Relaxed point defects in SrBi2O4 (C2/m)

Each is one defect in a periodic cell, named by the atoms that it adds and removes. Nearby atoms may have rearranged, and its site needn't be the most stable one. Unless it was free, the lattice is the bulk crystal's, which may come from another functional.

Ti in place of one Bi atom (Bi15O32Sr8Ti, charge -2, atomic moments summing to 0.7 μB), loosely relaxed in r2SCAN+rVV10:
56
Lattice="0.4813 -8.6559 -5.9718 -0.4813 -8.6559 5.9718 -9.1273 -2.164 -6.1495" pbc="T T T"
O -7.81 -11.529 -8.285
Sr -3.908 -8.723 -7.642
O -7.365 -8.763 -7.289
Bi -7.133 -6.435 -7.328
O -5.099 -6.515 -7.098
Bi -7.325 -15.206 -6.975
O -5.234 -10.834 -6.954
Ti -7.009 -10.531 -7.017
O -7.315 -4.359 -6.494
O -1.372 -10.877 -5.488
O -7.514 -10.743 -5.207
O -3.557 -8.705 -5.192
O -7.389 -6.645 -5.172
O -3.595 -13.037 -5.093
O -7.377 -2.256 -5.027
Bi -1.56 -8.72 -4.844
O -7.533 -15.298 -4.656
Bi -7.859 -12.962 -4.558
Sr -4.717 -6.511 -4.589
Sr -4.799 -10.83 -4.48
Sr -4.851 -15.19 -4.409
Bi -7.823 -17.46 -4.213
Bi -7.857 -8.474 -4.157
Bi -7.778 -4.25 -4.234
O -5.858 -17.446 -3.641
O -5.847 -4.433 -3.598
O -6.041 -12.899 -3.478
O -5.899 -8.698 -3.548
O -3.07 -15.146 -2.605
O -3.063 -10.828 -2.62
O -3.131 -2.223 -2.555
O -3.208 -6.515 -2.533
Sr -4.338 -12.976 -1.677
Bi -1.32 -6.53 -1.652
Bi -1.26 -15.197 -1.605
Bi -1.231 -10.774 -1.633
Sr -4.422 -8.635 -1.563
Sr -4.447 -4.385 -1.582
Bi -1.286 -2.241 -1.618
Bi -7.608 -10.935 -1.216
O -1.638 -17.379 -1.016
O -1.54 -13.023 -1.024
O -5.578 -10.831 -0.998
O -1.749 -8.666 -1.036
O -1.723 -4.382 -1.008
O -5.742 -6.531 -0.887
O -8.022 -8.687 -0.442
O -1.843 -10.834 0.438
O -1.878 -15.192 0.464
O -1.743 -6.519 0.466
O -3.97 -13.017 0.762
O -3.995 -8.641 0.893
Bi -1.971 -13.009 1.101
Bi -1.982 -8.665 1.139
Bi -2.06 -4.37 1.16
Sr -5.186 -10.88 1.454

Ti in place of one Bi atom (Bi15O32Sr8Ti, atomic moments summing to 0.7 μB), loosely relaxed in r2SCAN+rVV10:
56
Lattice="0.4813 -8.6559 -5.9718 -0.4813 -8.6559 5.9718 -9.1273 -2.164 -6.1495" pbc="T T T"
Sr -3.824 -8.636 -7.591
Bi -7.062 -15.068 -7.254
Bi -7.012 -10.903 -7.291
Bi -7.096 -6.593 -7.306
O -4.99 -10.814 -7.02
O -5.093 -6.449 -6.956
O -7.259 -8.664 -6.638
O -7.13 -12.979 -6.547
O -1.302 -10.824 -5.46
O -7.449 -6.48 -5.176
O -7.472 -15.157 -5.093
O -3.537 -12.978 -5.075
O -7.385 -10.787 -5.124
O -3.526 -8.663 -5.127
O -7.456 -2.168 -5.097
Bi -1.513 -8.686 -4.831
Bi -7.817 -17.29 -4.483
Sr -4.743 -15.132 -4.472
Sr -4.736 -10.825 -4.505
Bi -7.803 -8.673 -4.53
Sr -4.709 -6.493 -4.491
Bi -7.823 -4.342 -4.472
Bi -7.896 -12.966 -4.411
O -5.993 -17.29 -3.522
O -6.003 -8.648 -3.529
O -6 -4.342 -3.475
O -6.092 -12.986 -3.412
O -3.098 -15.18 -2.554
O -3.109 -10.81 -2.576
O -3.105 -6.473 -2.557
O -2.79 -2.159 -2.608
O -9.351 -13.018 -2.197
Bi -1.269 -10.811 -1.651
Bi -1.267 -15.209 -1.619
Sr -4.314 -12.978 -1.628
Sr -4.358 -8.663 -1.603
Bi -1.284 -6.436 -1.612
Sr -4.312 -4.359 -1.587
Ti -1.43 -2.174 -1.418
Bi -7.6 -10.738 -1.257
O -1.598 -17.451 -1.009
O -1.592 -13.009 -1.038
O -1.606 -8.63 -1.027
O -5.539 -6.509 -0.961
O -1.637 -4.2 -1.003
O -5.593 -10.865 -0.931
O -7.787 -8.655 -0.626
O -1.806 -15.184 0.443
O -1.869 -10.819 0.416
O -1.815 -6.459 0.454
O -3.994 -12.983 0.859
O -4.006 -8.661 0.873
Bi -1.978 -12.963 1.125
Bi -1.99 -8.676 1.134
Bi -1.996 -4.305 1.151
Sr -5.16 -10.828 1.521

Ti in place of one Bi atom (Bi15O32Sr8Ti, charge +2, atomic moments summing to 0.9 μB), loosely relaxed in r2SCAN+rVV10:
56
Lattice="0.4813 -8.6559 -5.9718 -0.4813 -8.6559 5.9718 -9.1273 -2.164 -6.1495" pbc="T T T"
Sr -3.814 -8.702 -7.583
Bi -6.914 -6.521 -7.569
Bi -7.139 -15.147 -7.127
Bi -7.076 -10.813 -7.109
O -4.946 -6.464 -7.098
O -5.067 -10.817 -6.843
O -7.098 -8.589 -6.578
O -7.235 -13.005 -6.429
O -1.29 -10.831 -5.499
O -7.363 -6.076 -5.452
O -7.423 -2.582 -5.348
O -3.468 -8.646 -5.128
O -7.832 -15.25 -5.034
O -3.641 -12.926 -4.855
O -7.569 -10.732 -4.949
Bi -1.452 -8.713 -4.861
Bi -7.784 -8.484 -4.58
Sr -4.61 -6.417 -4.6
Bi -7.87 -17.437 -4.513
Sr -4.69 -15.244 -4.378
Bi -8.12 -13.002 -4.384
Sr -4.692 -10.655 -4.401
Bi -7.803 -4.382 -4.246
O -6.081 -17.315 -3.509
O -6.018 -8.489 -3.545
O -5.93 -4.347 -3.442
O -6.499 -13.256 -3.075
O -2.98 -15.238 -2.609
O -3.014 -10.743 -2.52
O -3.193 -6.429 -2.53
O -2.947 -2.158 -2.523
Sr -4.175 -12.971 -1.738
Bi -1.188 -15.249 -1.633
Bi -1.165 -10.74 -1.613
Sr -4.342 -8.581 -1.572
Bi -1.367 -6.363 -1.608
Bi -7.519 -10.782 -1.451
Ti -1.515 -2.21 -1.479
Sr -4.431 -4.37 -1.44
O -1.543 -17.492 -1.051
O -1.508 -12.976 -1.062
O -5.528 -10.868 -1.12
O -1.608 -8.597 -0.984
O -1.774 -4.18 -0.993
O -5.635 -6.516 -0.776
O -7.679 -8.77 -0.572
O -1.753 -15.202 0.415
O -1.974 -6.414 0.442
O -1.378 -10.793 0.561
O -3.91 -12.905 0.713
O -3.98 -8.752 0.896
Bi -1.899 -13.006 1.085
Bi -1.963 -8.577 1.168
Bi -2.069 -4.277 1.198
Sr -5.156 -10.898 1.425
O -0.345 -10.966 3.615

Ti in place of one Bi atom (Bi15O32Sr8Ti, charge +2, atomic moments summing to 0.9 μB), loosely relaxed in HSE06:
56
Lattice="0.4813 -8.6559 -5.9718 -0.4813 -8.6559 5.9718 -9.1273 -2.164 -6.1495" pbc="T T T"
Sr -3.823 -8.711 -7.578
Bi -6.934 -6.538 -7.498
Bi -7.172 -15.145 -7.087
Bi -7.099 -10.813 -7.073
O -4.981 -6.481 -7.056
O -5.103 -10.82 -6.827
O -7.155 -8.58 -6.566
O -7.298 -13.003 -6.414
O -1.257 -10.832 -5.517
O -7.375 -6.07 -5.412
O -7.438 -2.59 -5.306
O -3.418 -8.647 -5.145
O -7.843 -15.247 -5.014
O -3.596 -12.922 -4.875
O -7.576 -10.738 -4.938
Bi -1.406 -8.713 -4.911
Sr -4.573 -6.423 -4.583
Bi -7.851 -17.415 -4.479
Bi -7.761 -8.51 -4.545
Sr -4.668 -15.242 -4.384
Bi -8.108 -13.008 -4.376
Sr -4.646 -10.649 -4.413
Bi -7.763 -4.379 -4.199
O -5.982 -8.497 -3.579
O -6.05 -17.324 -3.54
O -5.89 -4.342 -3.456
O -6.489 -13.263 -3.117
O -3.027 -15.24 -2.571
O -3.062 -10.743 -2.471
O -3.22 -6.428 -2.489
O -2.948 -2.155 -2.513
Bi -1.22 -15.248 -1.665
Sr -4.215 -12.969 -1.72
Bi -1.199 -10.742 -1.646
Sr -4.367 -8.575 -1.568
Bi -1.385 -6.36 -1.628
Ti -1.515 -2.21 -1.496
Bi -7.549 -10.773 -1.39
Sr -4.438 -4.364 -1.437
O -1.524 -17.485 -1.076
O -1.51 -12.974 -1.099
O -5.574 -10.857 -1.089
O -1.597 -8.597 -1.019
O -1.767 -4.184 -1.009
O -5.679 -6.506 -0.761
O -7.731 -8.774 -0.549
O -1.709 -15.198 0.387
O -1.929 -6.415 0.42
O -1.368 -10.792 0.515
O -3.886 -12.91 0.703
O -3.947 -8.746 0.869
Bi -1.878 -13.005 1.029
Bi -1.941 -8.581 1.114
Bi -2.033 -4.275 1.155
Sr -5.115 -10.894 1.418
O -0.368 -10.963 3.59

Ti in place of one Bi atom (Bi15O32Sr8Ti, charge +1), loosely relaxed in HSE06:
56
Lattice="0.4813 -8.6559 -5.9718 -0.4813 -8.6559 5.9718 -9.1273 -2.164 -6.1495" pbc="T T T"
Sr -3.816 -8.689 -7.594
Bi -7.107 -6.522 -7.399
Bi -7.053 -10.838 -7.169
Bi -7.117 -15.127 -7.128
O -5.127 -6.437 -7.033
O -5.053 -10.818 -6.915
O -7.251 -8.55 -6.588
O -7.242 -12.98 -6.529
O -1.22 -10.826 -5.421
O -7.492 -6.098 -5.332
O -7.569 -2.569 -5.296
O -3.472 -8.66 -5.154
O -7.557 -15.247 -5.009
O -3.516 -12.969 -5.018
O -7.477 -10.715 -5.043
Bi -1.467 -8.679 -4.861
Sr -4.631 -6.461 -4.568
Bi -7.792 -17.392 -4.497
Sr -4.702 -10.785 -4.463
Bi -7.789 -8.588 -4.536
Sr -4.709 -15.165 -4.428
Bi -7.939 -12.969 -4.411
Bi -7.824 -4.35 -4.166
O -5.98 -17.453 -3.581
O -5.996 -8.521 -3.591
O -5.92 -4.314 -3.491
O -6.152 -12.992 -3.436
O -2.745 -2.153 -2.564
O -3.102 -15.222 -2.518
O -3.163 -10.774 -2.531
O -3.179 -6.447 -2.504
O -9.271 -13.03 -2.087
Sr -4.307 -12.986 -1.677
Bi -1.318 -10.778 -1.68
Bi -1.27 -15.232 -1.636
Sr -4.4 -8.614 -1.592
Bi -1.337 -6.409 -1.636
Sr -4.345 -4.355 -1.523
Bi -7.616 -10.813 -1.375
Ti -1.394 -2.18 -1.375
O -1.554 -13.002 -1.093
O -1.607 -8.607 -1.061
O -1.564 -17.454 -1.003
O -5.642 -10.909 -0.985
O -1.659 -4.199 -0.987
O -5.615 -6.494 -0.864
O -7.758 -8.782 -0.583
O -1.728 -15.175 0.425
O -1.847 -10.806 0.373
O -1.78 -6.454 0.434
O -3.927 -12.998 0.773
O -3.972 -8.651 0.848
Bi -1.921 -12.961 1.045
Bi -1.965 -8.657 1.082
Bi -1.974 -4.316 1.143
Sr -5.051 -10.865 1.437

Ti in place of one Bi atom (Bi15O32Sr8Ti, atomic moments summing to 0.7 μB), loosely relaxed in HSE06:
56
Lattice="0.4813 -8.6559 -5.9718 -0.4813 -8.6559 5.9718 -9.1273 -2.164 -6.1495" pbc="T T T"
Sr -3.842 -8.641 -7.586
Bi -7.029 -10.895 -7.251
Bi -7.085 -15.078 -7.212
Bi -7.133 -6.596 -7.238
O -5.02 -10.819 -7.004
O -5.144 -6.456 -6.933
O -7.289 -8.658 -6.606
O -7.16 -12.98 -6.539
O -1.29 -10.822 -5.46
O -7.476 -15.159 -5.077
O -3.506 -12.979 -5.094
O -7.381 -10.79 -5.11
O -3.492 -8.657 -5.144
O -7.463 -6.485 -5.123
O -7.474 -2.169 -5.047
Bi -1.488 -8.68 -4.87
Bi -7.79 -17.284 -4.452
Sr -4.708 -15.139 -4.479
Sr -4.703 -10.82 -4.51
Bi -7.779 -8.683 -4.499
Sr -4.678 -6.491 -4.497
Bi -7.859 -12.967 -4.42
Bi -7.79 -4.342 -4.426
O -5.958 -17.29 -3.551
O -5.972 -8.65 -3.557
O -6.053 -12.99 -3.461
O -5.958 -4.34 -3.501
O -2.811 -2.156 -2.605
O -3.137 -15.185 -2.513
O -3.159 -10.808 -2.539
O -3.138 -6.472 -2.523
O -9.394 -13.018 -2.209
Bi -1.304 -10.811 -1.692
Bi -1.297 -15.21 -1.637
Sr -4.355 -12.98 -1.625
Sr -4.382 -8.657 -1.598
Bi -1.308 -6.431 -1.632
Sr -4.328 -4.359 -1.584
Ti -1.451 -2.173 -1.423
Bi -7.636 -10.741 -1.191
O -1.595 -13.004 -1.076
O -1.598 -8.629 -1.067
O -1.605 -17.438 -1.019
O -1.65 -4.209 -1.015
O -5.64 -10.859 -0.911
O -5.576 -6.507 -0.948
O -7.816 -8.668 -0.594
O -1.765 -15.173 0.423
O -1.82 -10.816 0.375
O -1.776 -6.464 0.43
O -3.957 -12.981 0.831
O -3.96 -8.66 0.845
Bi -1.948 -12.955 1.071
Bi -1.953 -8.68 1.08
Bi -1.975 -4.308 1.112
Sr -5.122 -10.826 1.51

Ti in place of one Bi atom (Bi15O32Sr8Ti, charge -1), loosely relaxed in HSE06:
56
Lattice="0.4813 -8.6559 -5.9718 -0.4813 -8.6559 5.9718 -9.1273 -2.164 -6.1495" pbc="T T T"
Sr -3.893 -8.594 -7.574
Bi -7.049 -10.864 -7.278
Bi -7.099 -15.124 -7.238
Bi -7.175 -6.441 -7.06
O -5.04 -10.792 -7.024
O -5.155 -6.448 -6.876
O -7.175 -12.98 -6.617
O -7.37 -8.619 -6.577
O -1.301 -10.819 -5.493
O -7.417 -15.121 -5.103
O -3.498 -12.978 -5.13
O -7.336 -10.814 -5.14
O -3.478 -8.657 -5.137
Bi -1.473 -8.69 -4.887
O -7.432 -6.568 -4.932
O -7.428 -2.074 -4.855
Sr -4.692 -15.137 -4.506
Bi -7.822 -12.966 -4.468
Sr -4.697 -10.826 -4.524
Bi -7.764 -8.729 -4.45
Sr -4.677 -6.495 -4.452
Bi -7.752 -4.333 -4.472
Bi -7.775 -17.235 -4.412
O -5.905 -17.226 -3.577
O -5.918 -8.706 -3.58
O -6.018 -12.987 -3.481
O -5.898 -4.337 -3.537
O -2.935 -2.162 -2.593
O -3.147 -15.167 -2.507
O -3.15 -10.829 -2.537
O -3.126 -6.477 -2.508
Bi -1.288 -15.219 -1.651
Bi -1.28 -10.822 -1.711
Sr -4.372 -12.983 -1.602
Sr -4.4 -8.703 -1.599
Bi -1.285 -6.429 -1.636
Sr -4.359 -4.358 -1.611
Ti -1.524 -2.168 -1.489
O -1.562 -13.007 -1.084
O -1.568 -8.634 -1.078
O -1.624 -17.436 -1.045
Bi -7.673 -10.924 -1.022
O -5.581 -6.542 -0.986
O -1.642 -4.205 -1.036
O -5.645 -10.867 -0.878
O -7.902 -8.693 -0.563
O -1.758 -15.18 0.408
O -1.774 -10.82 0.366
O -1.758 -6.458 0.425
O -3.919 -12.976 0.837
O -3.927 -8.667 0.829
Bi -1.915 -12.958 1.064
Bi -1.923 -8.686 1.066
Bi -1.968 -4.291 1.091
Sr -5.15 -10.816 1.54
O -0.458 -10.839 3.669

V in place of one Bi atom (Bi15O32Sr8V, charge +2), loosely relaxed in r2SCAN+rVV10:
56
Lattice="0.4813 -8.6559 -5.9718 -0.4813 -8.6559 5.9718 -9.1273 -2.164 -6.1495" pbc="T T T"
Sr -4.103 -8.62 -7.494
Bi -7.028 -15.121 -7.32
Bi -7.181 -10.833 -7.212
Bi -7.276 -6.424 -7.176
O -5.163 -10.786 -6.865
O -5.283 -6.602 -6.81
O -7.391 -12.974 -6.604
O -7.604 -8.64 -6.574
O -6.956 -4.314 -6.464
O -1.375 -10.34 -5.923
O -7.324 -15.146 -5.163
O -3.514 -12.828 -5.144
O -3.702 -8.594 -5.063
O -7.758 -6.449 -5.064
O -7.337 -2.106 -5.138
O -7.489 -10.822 -5.045
O -3.604 -4.363 -4.898
Sr -4.676 -15.124 -4.554
Bi -7.746 -17.27 -4.547
Bi -7.836 -13.037 -4.465
Bi -7.984 -8.684 -4.453
Bi -7.875 -4.195 -4.525
Sr -4.866 -10.792 -4.39
Sr -4.954 -6.488 -4.375
Bi -1.882 -8.521 -4.235
O -5.917 -17.287 -3.614
O -5.991 -13.011 -3.528
O -6.162 -8.586 -3.501
O -6.155 -4.319 -3.422
O -2.765 -10.227 -2.815
O -2.773 -6.986 -2.776
O -3.215 -15.275 -2.478
O -3.093 -1.93 -2.521
Bi -1.39 -15.012 -1.619
Sr -4.471 -8.625 -1.623
Sr -4.529 -4.169 -1.627
V -1.702 -2.248 -1.574
Sr -4.649 -13.168 -1.454
Bi -1.175 -10.777 -1.547
Bi -1.091 -6.532 -1.528
Bi -7.524 -10.83 -1.327
O -1.694 -4.05 -1.242
O -1.884 -12.971 -1.105
O -5.469 -10.827 -1.118
O -5.474 -6.392 -1.11
O -1.101 -8.605 -0.808
O -7.67 -8.639 -0.665
O -1.897 -15.239 0.408
O -2.002 -10.81 0.424
O -1.911 -6.293 0.416
O -3.927 -8.615 0.75
Bi -1.995 -4.171 0.968
Bi -2.065 -13.032 1.126
Bi -1.965 -8.717 1.232
Sr -5.209 -10.719 1.385
O -0.837 -10.273 3.64

V in place of one Bi atom (Bi15O32Sr8V), loosely relaxed in r2SCAN+rVV10:
56
Lattice="0.4813 -8.6559 -5.9718 -0.4813 -8.6559 5.9718 -9.1273 -2.164 -6.1495" pbc="T T T"
Sr -3.96 -8.529 -7.516
Bi -7.028 -15.141 -7.319
Bi -7 -10.862 -7.317
Bi -7.153 -6.374 -7.058
O -4.977 -10.787 -7.028
O -5.118 -6.395 -6.853
O -7.069 -13 -6.612
O -7.275 -8.623 -6.593
O -1.454 -10.804 -5.529
O -7.347 -15.159 -5.157
O -7.339 -10.849 -5.166
O -3.523 -13.003 -5.109
O -3.558 -8.619 -5.05
O -7.37 -2.094 -4.989
O -7.435 -6.58 -4.909
Bi -1.549 -8.682 -4.808
Bi -7.763 -17.255 -4.458
Sr -4.676 -15.173 -4.528
Bi -7.762 -13.003 -4.512
Sr -4.708 -10.844 -4.513
Bi -7.793 -8.743 -4.478
Bi -7.783 -4.314 -4.538
Sr -4.731 -6.461 -4.403
O -5.9 -17.267 -3.577
O -5.987 -12.987 -3.466
O -5.983 -8.759 -3.496
O -5.965 -4.311 -3.497
O -3.007 -10.832 -2.616
O -3.03 -6.45 -2.565
O -3.121 -15.172 -2.533
O -2.888 -2.18 -2.542
Bi -1.176 -10.842 -1.669
Bi -1.272 -15.242 -1.637
Sr -4.302 -12.989 -1.607
Sr -4.297 -8.714 -1.646
Bi -1.214 -6.414 -1.621
Sr -4.365 -4.375 -1.591
V -1.606 -2.146 -1.424
Bi -7.564 -10.84 -1.163
O -1.53 -13.043 -1.056
O -1.481 -8.613 -1.067
O -5.496 -6.567 -1.05
O -1.721 -17.516 -1.017
O -1.617 -4.087 -1.014
O -5.536 -10.853 -0.925
O -7.847 -8.685 -0.639
O -1.797 -15.223 0.423
O -1.773 -10.828 0.406
O -1.803 -6.409 0.423
O -3.915 -8.692 0.825
O -3.935 -12.962 0.886
Bi -1.92 -12.987 1.106
Bi -1.907 -8.677 1.078
Bi -1.998 -4.278 1.145
Sr -5.172 -10.805 1.518
O -0.626 -10.745 3.791

V in place of one Bi atom (Bi15O32Sr8V, charge -2), loosely relaxed in r2SCAN+rVV10:
56
Lattice="0.4813 -8.6559 -5.9718 -0.4813 -8.6559 5.9718 -9.1273 -2.164 -6.1495" pbc="T T T"
O -7.708 -11.67 -8.096
Sr -3.851 -8.717 -7.722
O -7.397 -8.939 -7.482
Bi -7.152 -6.41 -7.46
O -5.12 -6.548 -7.218
Bi -7.354 -15.213 -7.03
O -5.234 -10.788 -7
V -6.958 -10.558 -7.024
O -7.169 -4.389 -6.526
O -1.262 -10.873 -5.44
O -7.428 -10.791 -5.376
O -3.542 -8.734 -5.268
O -7.365 -6.644 -5.202
O -3.619 -12.986 -5.095
O -7.411 -2.302 -5.046
Bi -1.555 -8.722 -4.863
Sr -4.675 -6.538 -4.665
Sr -4.843 -10.788 -4.474
Sr -4.881 -15.172 -4.368
Bi -7.856 -13.061 -4.446
Bi -7.714 -4.379 -4.345
Bi -7.806 -17.485 -4.186
O -7.493 -15.285 -4.034
Bi -7.832 -8.214 -3.863
O -5.825 -17.523 -3.695
O -5.799 -4.471 -3.641
O -5.838 -8.648 -3.517
O -6.013 -12.785 -3.43
O -3.063 -15.136 -2.611
O -3.099 -10.798 -2.621
O -3.207 -6.51 -2.569
O -3.124 -2.236 -2.558
Sr -4.34 -12.945 -1.695
Bi -1.251 -10.765 -1.678
Bi -1.329 -6.499 -1.674
Bi -1.259 -15.196 -1.617
Sr -4.455 -4.419 -1.597
Bi -1.276 -2.247 -1.623
Sr -4.409 -8.599 -1.522
Bi -7.589 -10.95 -1.233
O -1.559 -13.009 -1.068
O -1.716 -8.648 -1.074
O -1.628 -17.367 -1.033
O -5.569 -10.792 -0.985
O -1.778 -4.365 -1.017
O -5.765 -6.493 -0.846
O -7.992 -8.649 -0.423
O -1.897 -15.18 0.432
O -1.837 -10.822 0.396
O -1.836 -6.504 0.416
O -3.95 -13.021 0.729
O -3.951 -8.642 0.935
Bi -1.953 -12.99 1.064
Bi -1.93 -8.645 1.108
Bi -2.088 -4.372 1.153
Sr -5.154 -10.906 1.437

V in place of one Bi atom (Bi15O32Sr8V, charge -1, atomic moments summing to 0.9 μB), loosely relaxed in r2SCAN+rVV10:
56
Lattice="0.4813 -8.6559 -5.9718 -0.4813 -8.6559 5.9718 -9.1273 -2.164 -6.1495" pbc="T T T"
Sr -3.903 -8.587 -7.548
Bi -7.041 -15.118 -7.297
Bi -7.047 -10.857 -7.28
O -5.03 -10.792 -6.998
Bi -7.161 -6.371 -7.048
O -5.12 -6.425 -6.863
O -7.167 -12.993 -6.609
O -7.344 -8.631 -6.569
O -1.362 -10.809 -5.558
O -7.359 -15.152 -5.135
O -3.502 -12.99 -5.125
O -7.382 -10.854 -5.128
O -3.519 -8.641 -5.085
O -7.391 -2.093 -4.985
Bi -1.495 -8.691 -4.87
O -7.42 -6.593 -4.889
Bi -7.752 -4.323 -4.553
Sr -4.686 -15.147 -4.525
Bi -7.817 -13.001 -4.467
Sr -4.717 -10.843 -4.51
Bi -7.764 -17.25 -4.449
Bi -7.803 -8.742 -4.448
Sr -4.717 -6.49 -4.418
O -5.896 -17.272 -3.579
O -6.013 -12.984 -3.453
O -5.964 -8.761 -3.507
O -5.942 -4.314 -3.504
O -3.068 -10.832 -2.592
O -3.07 -6.479 -2.554
O -3.142 -15.152 -2.537
O -2.973 -2.163 -2.514
Bi -1.276 -15.235 -1.663
Bi -1.224 -10.836 -1.671
Bi -1.226 -6.412 -1.651
Sr -4.311 -12.994 -1.598
Sr -4.305 -8.696 -1.632
Sr -4.315 -4.331 -1.619
V -1.53 -2.138 -1.481
Bi -7.575 -10.841 -1.157
O -1.685 -17.419 -1.074
O -1.52 -8.639 -1.054
O -1.618 -4.2 -1.076
O -1.561 -13.017 -1.048
O -5.512 -6.534 -1.035
O -5.547 -10.855 -0.908
O -7.849 -8.679 -0.628
O -1.741 -15.191 0.423
O -1.786 -10.827 0.418
O -1.747 -6.444 0.422
O -3.923 -8.663 0.828
O -3.939 -12.985 0.88
Bi -1.92 -12.983 1.112
Bi -1.909 -8.672 1.093
Bi -1.957 -4.277 1.085
Sr -5.144 -10.806 1.537
O -0.439 -10.76 3.833

V in place of one Bi atom (Bi15O32Sr8V, charge +1, atomic moments summing to 0.7 μB), loosely relaxed in r2SCAN+rVV10:
56
Lattice="0.4813 -8.6559 -5.9718 -0.4813 -8.6559 5.9718 -9.1273 -2.164 -6.1495" pbc="T T T"
O -7.809 -10.423 -8.386
Sr -3.765 -8.616 -7.702
Bi -6.838 -6.225 -7.589
Bi -7.183 -15.198 -7.157
V -6.925 -10.987 -7.051
O -5.232 -10.763 -7.106
O -4.922 -6.474 -6.996
O -7.291 -12.678 -6.652
O -7.24 -4.35 -6.577
O -7.416 -10.22 -5.498
O -1.335 -10.811 -5.438
O -7.39 -6.697 -5.288
O -7.881 -14.975 -5.156
O -3.517 -8.662 -5.232
O -7.413 -2.226 -5.08
O -3.717 -12.886 -4.999
Bi -1.511 -8.643 -4.858
Sr -4.601 -6.453 -4.568
Sr -4.683 -10.619 -4.488
Bi -7.754 -4.419 -4.484
Sr -4.754 -15.155 -4.41
Bi -8.048 -12.978 -4.414
Bi -7.894 -17.504 -4.317
Bi -7.829 -8.48 -4.267
O -5.91 -4.45 -3.614
O -6.066 -17.131 -3.494
O -5.974 -8.611 -3.44
O -6.37 -13.453 -3.142
O -2.987 -15.103 -2.656
O -3.07 -10.742 -2.572
O -3.157 -6.486 -2.509
O -3.164 -2.178 -2.507
Bi -1.218 -15.115 -1.608
Sr -4.235 -12.917 -1.644
Bi -1.214 -10.683 -1.634
Bi -1.328 -6.469 -1.556
Sr -4.43 -4.374 -1.573
Bi -1.327 -2.24 -1.579
Sr -4.384 -8.593 -1.498
Bi -7.555 -10.793 -1.25
O -1.556 -12.914 -1.052
O -1.568 -17.311 -1.023
O -5.548 -10.817 -1.011
O -1.776 -8.607 -0.96
O -1.845 -4.334 -0.935
O -5.674 -6.451 -0.821
O -7.764 -8.634 -0.507
O -1.908 -15.114 0.415
O -1.52 -10.767 0.513
O -1.851 -6.463 0.544
O -3.933 -12.877 0.784
O -4.031 -8.69 0.989
Bi -1.918 -12.945 1.105
Bi -2.009 -8.607 1.205
Bi -2.16 -4.298 1.223
Sr -5.213 -10.877 1.504

V in place of one Bi atom (Bi15O32Sr8V, charge +2), loosely relaxed in HSE06:
56
Lattice="0.4813 -8.6559 -5.9718 -0.4813 -8.6559 5.9718 -9.1273 -2.164 -6.1495" pbc="T T T"
Sr -4.149 -8.605 -7.495
Bi -7.044 -15.125 -7.272
Bi -7.206 -10.838 -7.155
Bi -7.311 -6.427 -7.118
O -5.194 -10.778 -6.857
O -5.321 -6.588 -6.796
O -7.389 -12.981 -6.567
O -7.616 -8.643 -6.532
O -7.024 -4.31 -6.448
O -1.354 -10.316 -5.93
O -3.482 -12.838 -5.154
O -7.323 -15.151 -5.136
O -3.68 -8.583 -5.091
O -7.341 -2.107 -5.11
O -7.497 -10.825 -5.013
O -7.766 -6.448 -5.022
Sr -4.65 -15.137 -4.56
Bi -7.726 -17.274 -4.531
Bi -7.847 -4.195 -4.485
Bi -7.804 -13.041 -4.438
Sr -4.847 -10.797 -4.407
Bi -7.961 -8.682 -4.422
Sr -4.937 -6.481 -4.381
Bi -1.875 -8.512 -4.259
O -5.891 -17.29 -3.644
O -5.949 -13.015 -3.559
O -6.13 -8.588 -3.532
O -6.1 -4.311 -3.454
O -2.784 -10.223 -2.812
O -2.781 -6.997 -2.779
O -3.246 -15.275 -2.453
O -3.108 -1.913 -2.478
Bi -1.424 -15.019 -1.637
Bi -1.188 -10.771 -1.589
Sr -4.491 -8.634 -1.622
Bi -1.1 -6.542 -1.561
Sr -4.561 -4.163 -1.598
V -1.712 -2.229 -1.564
Sr -4.678 -13.171 -1.459
Bi -7.549 -10.829 -1.279
O -1.702 -4.029 -1.259
O -1.873 -12.979 -1.132
O -5.507 -10.834 -1.102
O -5.498 -6.395 -1.095
O -1.102 -8.605 -0.853
O -7.699 -8.638 -0.64
O -1.871 -15.256 0.39
O -1.953 -10.813 0.391
O -1.877 -6.287 0.386
O -3.887 -8.627 0.726
Bi -1.975 -4.179 0.92
O -4.053 -13.017 1.03
Bi -2.05 -13.03 1.075
Bi -1.933 -8.726 1.18
Sr -5.189 -10.721 1.382
O -0.884 -10.277 3.618

V in place of one Bi atom (Bi15O32Sr8V, charge +1, atomic moments summing to 0.7 μB), loosely relaxed in HSE06:
56
Lattice="0.4813 -8.6559 -5.9718 -0.4813 -8.6559 5.9718 -9.1273 -2.164 -6.1495" pbc="T T T"
Sr -3.923 -8.579 -7.522
Bi -7.039 -15.11 -7.255
Bi -6.991 -10.893 -7.271
Bi -7.134 -6.559 -7.143
O -4.987 -10.81 -6.99
O -1.253 -8.85 -6.97
O -5.144 -6.423 -6.891
O -7.234 -8.639 -6.599
O -7.084 -12.993 -6.548
O -1.377 -10.807 -5.487
O -7.404 -15.179 -5.113
O -3.509 -13 -5.087
O -7.381 -10.812 -5.144
O -3.549 -8.621 -5.066
O -7.4 -2.177 -5.12
O -7.437 -6.505 -5.028
Bi -1.545 -8.663 -4.828
Bi -7.744 -17.298 -4.48
Sr -4.664 -15.178 -4.509
Bi -7.777 -12.993 -4.484
Sr -4.695 -10.837 -4.491
Bi -7.79 -8.712 -4.494
Sr -4.696 -6.45 -4.45
Bi -7.775 -4.303 -4.45
O -5.918 -17.316 -3.575
O -6.004 -12.978 -3.477
O -6.031 -8.735 -3.47
O -5.967 -4.297 -3.492
O -3.065 -10.817 -2.577
O -3.148 -15.187 -2.505
O -3.087 -6.45 -2.543
O -2.809 -2.163 -2.531
Bi -1.232 -10.834 -1.691
Bi -1.311 -15.244 -1.642
Sr -4.318 -12.988 -1.633
Sr -4.304 -8.667 -1.632
Bi -1.274 -6.414 -1.639
Sr -4.351 -4.379 -1.56
V -1.578 -2.15 -1.365
Bi -7.527 -10.695 -1.26
O -1.558 -13.038 -1.089
O -1.515 -8.609 -1.096
O -5.528 -6.536 -0.997
O -1.668 -4.107 -1.004
O -5.549 -10.836 -0.936
O -7.772 -8.666 -0.627
O -1.779 -15.207 0.415
O -1.764 -10.821 0.372
O -1.775 -6.423 0.407
O -3.927 -12.965 0.845
O -3.896 -8.679 0.821
Bi -1.891 -8.674 1.043
Bi -1.916 -12.978 1.056
Bi -1.989 -4.306 1.128
Sr -5.115 -10.806 1.482
O -0.548 -10.772 3.957
